Relaxed crystal structures

Er4AlS2 (Cmcm), relaxed in r2SCAN:
{"group": "Cmcm", "cell": {"a": 3.855, "b": 12.854, "c": 13.215}, "sites": [["Er", "4a", 0, 0, 0], ["Er", "4c", 0, 0.4307, 0.25], ["Er", "8f", 0, 0.2691, 0.6197], ["Al", "4c", 0, 0.1061, 0.25], ["S", "8f", 0, 0.3646, 0.0581]]}

Zn2AlAsS2 (P3m1), relaxed in r2SCAN:
{"group": "P3m1", "cell": {"a": 3.897, "c": 9.459}, "sites": [["Al", "1a", 0, 0, 0], ["As", "1b", "1/3", "2/3", 0.0865], ["Zn", "1b", "1/3", "2/3", 0.3438], ["S", "1c", "2/3", "1/3", 0.4285], ["Zn", "1c", "2/3", "1/3", 0.671], ["S", "1a", 0, 0, 0.7538]]}

AgAlSnS4 (P4322), relaxed in r2SCAN:
{"group": "P4_322", "cell": {"a": 7.423, "c": 10.497}, "sites": [["Al", "4a", 0, 0.2369, 0], ["Sn", "4b", 0.5, 0.2352, 0], ["Ag", "4c", 0.2544, 0.2544, 0.625], ["S", "8d", 0.9866, 0.2381, 0.7671], ["S", "8d", 0.5317, 0.2389, 0.755]]}

AgAlSnS4 (P4322), relaxed in r2SCANh:
{"group": "P4_322", "cell": {"a": 7.409, "c": 10.484}, "sites": [["Al", "4a", 0, 0.2374, 0], ["Sn", "4b", 0.5, 0.2358, 0], ["Ag", "4c", 0.2538, 0.2538, 0.625], ["S", "8d", 0.9856, 0.2387, 0.7672], ["S", "8d", 0.5318, 0.2394, 0.7557]]}

CdAlSbS (Pna21), relaxed in r2SCAN:
{"group": "Pna2_1", "cell": {"a": 7.507, "b": 8.426, "c": 6.818}, "sites": [["Al", "4a", 0.0584, 0.1122, 0.023], ["Cd", "4a", 0.4004, 0.1252, 0.4934], ["S", "4a", 0.06, 0.109, 0.3671], ["Sb", "4a", 0.3874, 0.1354, 0.8992]]}

Zn3AlAsS3 (R3m), relaxed in r2SCAN:
{"group": "R3m", "cell": {"a": 3.875, "c": 37.72}, "sites": [["Al", "3a", 0, 0, 0], ["As", "3a", 0, 0, 0.6885], ["Zn", "3a", 0, 0, 0.7533], ["S", "3a", 0, 0, 0.4411], ["Zn", "3a", 0, 0, 0.5022], ["S", "3a", 0, 0, 0.1896], ["Zn", "3a", 0, 0, 0.2506], ["S", "3a", 0, 0, 0.938]]}
